Relaxed structures from a DFT study of Al(EtCp)Cl adsorbed on Al-terminated RuAl(100)

They can include metastable forms and reference structures, such as a clean host or a free molecule. Learned potentials proposed many of the starting structures, and made any amorphous part.

A slab (Al49C7ClH9Ru36), relaxed in rev-vdW-DF2 with the first 48 atoms held:
102
Lattice="10.7907 0 0 -4.1503 9.9606 0 0 0 27.5" pbc="T T F"
Al 0 0 6
Al 4.15 0.83 6
Al 8.3 1.66 6
Al 1.66 2.49 6
Al 5.81 3.32 6
Al -0.83 4.15 6
Al 3.32 4.98 6
Al 7.471 5.81 6
Al 0.83 6.64 6
Al 4.98 7.471 6
Al -1.66 8.3 6
Al 2.49 9.131 6
Ru 2.075 0.415 7.496
Ru 6.225 1.245 7.496
Ru -0.415 2.075 7.496
Ru 3.735 2.905 7.496
Ru 7.886 3.735 7.496
Ru 1.245 4.565 7.496
Ru 5.395 5.395 7.496
Ru -1.245 6.225 7.496
Ru 2.905 7.056 7.496
Ru 7.055 7.886 7.496
Ru 0.415 8.716 7.496
Ru 4.565 9.546 7.496
Al 0 0 8.993
Al 4.15 0.83 8.993
Al 8.3 1.66 8.993
Al 1.66 2.49 8.993
Al 5.81 3.32 8.993
Al -0.83 4.15 8.993
Al 3.32 4.98 8.993
Al 7.471 5.81 8.993
Al 0.83 6.64 8.993
Al 4.98 7.471 8.993
Al -1.66 8.3 8.993
Al 2.49 9.131 8.993
Ru 2.075 0.415 10.489
Ru 6.225 1.245 10.489
Ru -0.415 2.075 10.489
Ru 3.735 2.905 10.489
Ru 7.886 3.735 10.489
Ru 1.245 4.565 10.489
Ru 5.395 5.395 10.489
Ru -1.245 6.225 10.489
Ru 2.905 7.056 10.489
Ru 7.055 7.886 10.489
Ru 0.415 8.716 10.489
Ru 4.565 9.546 10.489
Al 0.013 0.002 11.951
Al 4.159 0.81 11.999
Al 8.295 1.658 11.952
Al 1.666 2.472 11.952
Al 5.81 3.311 11.957
Al -0.83 4.16 11.954
Al 3.316 5.001 11.953
Al 7.474 5.813 11.953
Al 0.825 6.662 11.996
Al 4.968 7.467 11.953
Al -1.637 8.302 11.996
Al 2.465 9.13 12.001
Ru 2.102 0.387 13.527
Ru 6.217 1.219 13.541
Ru -0.409 2.081 13.503
Ru 3.73 2.935 13.498
Ru 7.886 3.734 13.49
Ru 1.252 4.537 13.496
Ru 5.391 5.391 13.511
Ru -1.235 6.25 13.532
Ru 2.877 7.088 13.535
Ru 7.046 7.881 13.494
Ru 4.582 9.552 13.49
Ru 0.413 8.716 14.229
Al -0.003 0.013 14.756
Al 8.31 1.676 14.761
Al 1.654 2.461 14.774
Al 5.827 3.315 14.774
Al -0.845 4.152 14.77
Al 3.324 5.013 14.773
Al 7.468 5.794 14.759
Al 4.983 7.462 14.756
Al 4.114 1.032 14.873
Al 0.862 6.441 14.867
Al -1.857 8.257 14.937
Al 2.717 9.183 14.955
Al 0.519 8.732 16.62
H -3.232 8.014 17.232
Cl 2.697 9.19 17.394
C -2.226 8.176 17.616
H 2.023 6.08 17.684
H 2.021 0.439 17.823
H -1.445 6.094 17.801
C -1.3 7.161 17.962
C -1.674 9.424 17.984
H 0.713 5.078 18.354
C -0.15 7.753 18.539
C -0.389 9.194 18.537
C 1.501 5.801 18.616
H 0.243 9.932 19.029
H 2.227 5.286 19.261
C 0.93 7.037 19.311
H 1.743 7.743 19.537
H 0.502 6.742 20.286

A slab (Al49C7ClH9Ru36), relaxed in rev-vdW-DF2 with the first 48 atoms held:
102
Lattice="10.7907 0 0 -4.1503 9.9606 0 0 0 27.5" pbc="T T F"
Al 0 0 6
Al 4.15 0.83 6
Al 8.3 1.66 6
Al 1.66 2.49 6
Al 5.81 3.32 6
Al -0.83 4.15 6
Al 3.32 4.98 6
Al 7.471 5.81 6
Al 0.83 6.64 6
Al 4.98 7.471 6
Al -1.66 8.3 6
Al 2.49 9.131 6
Ru 2.075 0.415 7.496
Ru 6.225 1.245 7.496
Ru -0.415 2.075 7.496
Ru 3.735 2.905 7.496
Ru 7.886 3.735 7.496
Ru 1.245 4.565 7.496
Ru 5.395 5.395 7.496
Ru -1.245 6.225 7.496
Ru 2.905 7.056 7.496
Ru 7.055 7.886 7.496
Ru 0.415 8.716 7.496
Ru 4.565 9.546 7.496
Al 0 0 8.993
Al 4.15 0.83 8.993
Al 8.3 1.66 8.993
Al 1.66 2.49 8.993
Al 5.81 3.32 8.993
Al -0.83 4.15 8.993
Al 3.32 4.98 8.993
Al 7.471 5.81 8.993
Al 0.83 6.64 8.993
Al 4.98 7.471 8.993
Al -1.66 8.3 8.993
Al 2.49 9.131 8.993
Ru 2.075 0.415 10.489
Ru 6.225 1.245 10.489
Ru -0.415 2.075 10.489
Ru 3.735 2.905 10.489
Ru 7.886 3.735 10.489
Ru 1.245 4.565 10.489
Ru 5.395 5.395 10.489
Ru -1.245 6.225 10.489
Ru 2.905 7.056 10.489
Ru 7.055 7.886 10.489
Ru 0.415 8.716 10.489
Ru 4.565 9.546 10.489
Al 0.012 0.004 11.953
Al 4.155 0.808 11.997
Al 8.297 1.658 11.952
Al 1.663 2.469 11.954
Al 5.81 3.313 11.953
Al -0.83 4.16 11.956
Al 3.315 5 11.951
Al 7.475 5.814 11.952
Al 0.823 6.662 11.998
Al 4.967 7.469 11.951
Al -1.634 8.302 12.002
Al 2.466 9.129 11.996
Ru 2.103 0.383 13.537
Ru 6.215 1.224 13.528
Ru -0.41 2.08 13.512
Ru 3.729 2.932 13.494
Ru 7.887 3.738 13.487
Ru 1.25 4.536 13.496
Ru 5.389 5.393 13.507
Ru -1.238 6.252 13.54
Ru 2.878 7.087 13.534
Ru 7.04 7.881 13.492
Ru 4.575 9.553 13.493
Ru 0.418 8.717 14.224
Al -0.004 0.009 14.758
Al 8.302 1.68 14.756
Al 1.657 2.459 14.777
Al 5.827 3.32 14.767
Al -0.845 4.156 14.774
Al 3.325 5.005 14.762
Al 7.461 5.795 14.762
Al 4.986 7.465 14.756
Al 4.118 1.031 14.87
Al 0.863 6.44 14.868
Al 2.69 9.184 14.941
Al -1.886 8.246 14.958
Al 0.3 8.707 16.61
H 3.995 6.845 17.281
Cl -1.842 8.223 17.416
H 4.101 9.676 17.384
H 6.294 1.541 17.656
H 1.852 5.518 17.661
C 3.079 9.475 17.706
C 6.219 0.482 17.9
C 2.598 8.21 18.136
C 3.405 6.952 18.213
C 0.917 9.797 18.4
H 3.262 4.796 18.467
C 2.602 5.676 18.455
C 1.247 8.382 18.539
H 4.164 0.315 18.776
H 4.155 7.074 19.017
H 0.636 7.645 19.059
H 2.07 5.707 19.418

A slab (Al49C7ClH9Ru36), relaxed in rev-vdW-DF2 with the first 48 atoms held:
102
Lattice="10.7907 0 0 -4.1503 9.9606 0 0 0 27.5" pbc="T T F"
Al 0 0 6
Al 4.15 0.83 6
Al 8.3 1.66 6
Al 1.66 2.49 6
Al 5.81 3.32 6
Al -0.83 4.15 6
Al 3.32 4.98 6
Al 7.471 5.81 6
Al 0.83 6.64 6
Al 4.98 7.471 6
Al -1.66 8.3 6
Al 2.49 9.131 6
Ru 2.075 0.415 7.496
Ru 6.225 1.245 7.496
Ru -0.415 2.075 7.496
Ru 3.735 2.905 7.496
Ru 7.886 3.735 7.496
Ru 1.245 4.565 7.496
Ru 5.395 5.395 7.496
Ru -1.245 6.225 7.496
Ru 2.905 7.056 7.496
Ru 7.055 7.886 7.496
Ru 0.415 8.716 7.496
Ru 4.565 9.546 7.496
Al 0 0 8.993
Al 4.15 0.83 8.993
Al 8.3 1.66 8.993
Al 1.66 2.49 8.993
Al 5.81 3.32 8.993
Al -0.83 4.15 8.993
Al 3.32 4.98 8.993
Al 7.471 5.81 8.993
Al 0.83 6.64 8.993
Al 4.98 7.471 8.993
Al -1.66 8.3 8.993
Al 2.49 9.131 8.993
Ru 2.075 0.415 10.489
Ru 6.225 1.245 10.489
Ru -0.415 2.075 10.489
Ru 3.735 2.905 10.489
Ru 7.886 3.735 10.489
Ru 1.245 4.565 10.489
Ru 5.395 5.395 10.489
Ru -1.245 6.225 10.489
Ru 2.905 7.056 10.489
Ru 7.055 7.886 10.489
Ru 0.415 8.716 10.489
Ru 4.565 9.546 10.489
Al 4.146 0.829 11.951
Al 8.303 1.653 11.972
Al 1.655 2.483 11.957
Al 5.821 3.326 11.959
Al -0.842 4.165 11.967
Al 3.319 4.984 11.956
Al 7.472 5.843 12.018
Al 0.818 6.631 11.963
Al 5.017 7.483 12.018
Al -1.696 8.289 12.007
Al 2.51 9.132 11.956
Al 6.642 9.928 12.003
Ru 2.078 0.41 13.52
Ru 6.229 1.243 13.503
Ru -0.422 2.097 13.499
Ru 3.728 2.9 13.481
Ru 7.883 3.741 13.546
Ru 1.238 4.553 13.513
Ru 5.402 5.409 13.493
Ru -1.264 6.233 13.545
Ru 2.906 7.05 13.496
Ru 0.438 8.721 13.474
Ru 4.57 9.516 13.548
Ru 7.069 7.891 13.87
Al 5.78 3.323 14.748
Al -0.031 0.127 14.841
Al 4.159 0.836 14.762
Al 8.296 1.643 14.782
Al 1.667 2.479 14.783
Al -0.834 4.176 14.804
Al 3.328 4.969 14.753
Al 0.842 6.637 14.757
Al 2.485 9.122 14.783
Al -1.484 8.334 14.889
Al 7.438 5.698 15.001
Al 4.844 7.383 15.029
Al 7.111 7.895 16.448
H 6.173 4.949 16.934
C 5.209 6.984 17.041
C 6.406 5.989 17.197
Cl -1.518 8.282 17.263
H 4.273 6.541 17.456
C 5.755 8.117 17.935
H 5.129 8.986 18.146
H 7.402 3.437 18.196
H -1.888 5.391 18.626
C 6.949 6.214 18.564
C 6.549 7.453 18.986
C 7.533 3.83 19.217
C 7.952 5.305 19.194
H 8.296 3.212 19.712
H 6.582 3.697 19.754
H 6.911 7.946 19.89
H 8.172 5.655 20.216

A slab (Al49C7ClH9Ru36), relaxed in rev-vdW-DF2 with the first 48 atoms held:
102
Lattice="10.7907 0 0 -4.1503 9.9606 0 0 0 27.5" pbc="T T F"
Al 0 0 6
Al 4.15 0.83 6
Al 8.3 1.66 6
Al 1.66 2.49 6
Al 5.81 3.32 6
Al -0.83 4.15 6
Al 3.32 4.98 6
Al 7.471 5.81 6
Al 0.83 6.64 6
Al 4.98 7.471 6
Al -1.66 8.3 6
Al 2.49 9.131 6
Ru 2.075 0.415 7.496
Ru 6.225 1.245 7.496
Ru -0.415 2.075 7.496
Ru 3.735 2.905 7.496
Ru 7.886 3.735 7.496
Ru 1.245 4.565 7.496
Ru 5.395 5.395 7.496
Ru -1.245 6.225 7.496
Ru 2.905 7.056 7.496
Ru 7.055 7.886 7.496
Ru 0.415 8.716 7.496
Ru 4.565 9.546 7.496
Al 0 0 8.993
Al 4.15 0.83 8.993
Al 8.3 1.66 8.993
Al 1.66 2.49 8.993
Al 5.81 3.32 8.993
Al -0.83 4.15 8.993
Al 3.32 4.98 8.993
Al 7.471 5.81 8.993
Al 0.83 6.64 8.993
Al 4.98 7.471 8.993
Al -1.66 8.3 8.993
Al 2.49 9.131 8.993
Ru 2.075 0.415 10.489
Ru 6.225 1.245 10.489
Ru -0.415 2.075 10.489
Ru 3.735 2.905 10.489
Ru 7.886 3.735 10.489
Ru 1.245 4.565 10.489
Ru 5.395 5.395 10.489
Ru -1.245 6.225 10.489
Ru 2.905 7.056 10.489
Ru 7.055 7.886 10.489
Ru 0.415 8.716 10.489
Ru 4.565 9.546 10.489
Al 4.15 0.837 11.953
Al 8.299 1.673 11.952
Al 1.669 2.494 11.957
Al 5.801 3.344 12.001
Al -0.85 4.146 11.953
Al 3.342 4.981 11.998
Al 7.448 5.808 11.998
Al 0.85 6.643 11.951
Al 4.99 7.447 11.996
Al -1.669 8.297 11.954
Al 2.493 9.118 11.95
Al 6.64 9.957 11.952
Ru 2.075 0.416 13.49
Ru 6.225 1.228 13.493
Ru -0.413 2.083 13.512
Ru 3.757 2.924 13.541
Ru 7.845 3.746 13.531
Ru 1.215 4.56 13.499
Ru -1.217 6.23 13.497
Ru 2.944 7.042 13.527
Ru 7.037 7.867 13.537
Ru 0.415 8.708 13.503
Ru 4.564 9.557 13.49
Ru 5.396 5.398 14.224
Al 0.01 0.011 14.754
Al 4.137 0.816 14.762
Al 8.31 1.66 14.758
Al 1.672 2.477 14.773
Al -0.861 4.135 14.776
Al 0.857 6.657 14.772
Al -1.662 8.316 14.761
Al 2.48 9.13 14.757
Al 3.122 4.938 14.871
Al 7.671 5.848 14.873
Al 4.946 7.675 14.94
Al 5.851 3.091 14.957
Al 5.416 5.279 16.61
H -2.803 7.997 17.194
Cl 5.841 3.126 17.415
H 4.763 9.15 17.384
H 0.25 0.261 17.592
H 2.808 7.338 17.661
C 4.901 8.119 17.705
C 3.859 7.181 17.896
C 6.126 7.541 18.134
C -3.315 8.191 18.161
H 1.813 0.158 18.419
C 4.416 5.984 18.401
C -3.353 9.7 18.398
C 5.851 6.212 18.543
H 3.868 5.131 18.799
H -2.694 7.701 18.929
H 6.545 5.551 19.06
H -3.854 9.944 19.347

A slab (Al49C7ClH9Ru36), relaxed in rev-vdW-DF2 with the first 48 atoms held:
102
Lattice="10.7907 0 0 -4.1503 9.9606 0 0 0 27.5" pbc="T T F"
Al 0 0 6
Al 4.15 0.83 6
Al 8.3 1.66 6
Al 1.66 2.49 6
Al 5.81 3.32 6
Al -0.83 4.15 6
Al 3.32 4.98 6
Al 7.471 5.81 6
Al 0.83 6.64 6
Al 4.98 7.471 6
Al -1.66 8.3 6
Al 2.49 9.131 6
Ru 2.075 0.415 7.496
Ru 6.225 1.245 7.496
Ru -0.415 2.075 7.496
Ru 3.735 2.905 7.496
Ru 7.886 3.735 7.496
Ru 1.245 4.565 7.496
Ru 5.395 5.395 7.496
Ru -1.245 6.225 7.496
Ru 2.905 7.056 7.496
Ru 7.055 7.886 7.496
Ru 0.415 8.716 7.496
Ru 4.565 9.546 7.496
Al 0 0 8.993
Al 4.15 0.83 8.993
Al 8.3 1.66 8.993
Al 1.66 2.49 8.993
Al 5.81 3.32 8.993
Al -0.83 4.15 8.993
Al 3.32 4.98 8.993
Al 7.471 5.81 8.993
Al 0.83 6.64 8.993
Al 4.98 7.471 8.993
Al -1.66 8.3 8.993
Al 2.49 9.131 8.993
Ru 2.075 0.415 10.489
Ru 6.225 1.245 10.489
Ru -0.415 2.075 10.489
Ru 3.735 2.905 10.489
Ru 7.886 3.735 10.489
Ru 1.245 4.565 10.489
Ru 5.395 5.395 10.489
Ru -1.245 6.225 10.489
Ru 2.905 7.056 10.489
Ru 7.055 7.886 10.489
Ru 0.415 8.716 10.489
Ru 4.565 9.546 10.489
Al 2.487 9.144 11.95
Al 0.008 0.003 11.954
Al 4.141 0.854 11.996
Al 8.281 1.658 11.951
Al 1.683 2.494 11.997
Al 5.788 3.319 11.999
Al -0.81 4.155 11.954
Al 3.33 4.956 12.001
Al 7.462 5.806 11.956
Al 0.831 6.627 11.953
Al 4.979 7.465 11.952
Al -1.66 8.304 11.952
Ru 2.092 0.434 13.532
Ru 6.186 1.258 13.532
Ru -0.441 2.071 13.495
Ru 7.915 3.741 13.499
Ru 1.286 4.552 13.535
Ru 5.374 5.379 13.539
Ru -1.248 6.218 13.513
Ru 2.904 7.072 13.491
Ru 7.054 7.884 13.488
Ru 0.412 8.703 13.491
Ru 4.566 9.553 13.506
Ru 3.736 2.905 14.227
Al 8.28 1.645 14.765
Al -0.8 4.165 14.778
Al 7.458 5.824 14.774
Al 0.82 6.641 14.757
Al 4.992 7.485 14.761
Al -1.675 8.291 14.758
Al 2.497 9.129 14.751
Al -4.145 9.945 14.768
Al 4.181 0.627 14.939
Al 1.464 2.444 14.871
Al 6.01 3.37 14.875
Al 3.282 5.213 14.958
Al 3.706 3.025 16.613
H 7.027 1.354 17.224
Cl 3.3 5.186 17.417
H 0.204 9.112 17.391
H 2.557 8.827 17.483
H 1.909 0.213 17.675
C 4.142 0.171 17.71
C 2.849 0.711 17.908
C 5.108 1.121 18.132
C 6.596 0.946 18.164
H 3.997 9.389 18.347
C 2.9 9.457 18.323
C 2.98 2.023 18.409
C 4.41 2.289 18.537
H 2.181 2.654 18.798
H 7.013 1.565 18.975
H 4.847 3.139 19.061
H 2.501 9.009 19.246
